Relaxed crystal structures

ScMoB3 (I41/amd), relaxed in r2SCAN:
{"group": "I4_1/amd", "origin": 1, "cell": {"a": 3.202, "c": 38.694}, "sites": [["Sc", "8e", 0, 0, 0.4105], ["Mo", "8e", 0, 0, 0.272], ["B", "8e", 0, 0, 0.1132], ["B", "8e", 0, 0, 0.0661], ["B", "8e", 0, 0, 0.2087]]}

ScCrB3 (Cmcm), relaxed in r2SCAN:
{"group": "Cmcm", "cell": {"a": 3.388, "b": 18.668, "c": 3.058}, "sites": [["Sc", "4c", 0, 0.4269, 0.25], ["Cr", "4c", 0, 0.7057, 0.25], ["B", "4c", 0, 0.0239, 0.25], ["B", "4c", 0, 0.1231, 0.25], ["B", "4c", 0, 0.8275, 0.25]]}

ScCrB3 (Cmcm), no spin, relaxed in r2SCAN:
{"group": "Cmcm", "cell": {"a": 3.255, "b": 18.587, "c": 3.041}, "sites": [["Sc", "4c", 0, 0.4252, 0.25], ["Cr", "4c", 0, 0.7082, 0.25], ["B", "4c", 0, 0.024, 0.25], ["B", "4c", 0, 0.1242, 0.25], ["B", "4c", 0, 0.8253, 0.25]]}

ScMoN3 (Pnma), relaxed in r2SCAN:
{"group": "Pnma", "cell": {"a": 5.537, "b": 7.534, "c": 5.18}, "sites": [["Sc", "4c", 0.0781, 0.25, 0.9815], ["Mo", "4b", 0, 0, 0.5], ["N", "4c", 0.4613, 0.25, 0.1233], ["N", "8d", 0.3082, 0.0646, 0.6878]]}
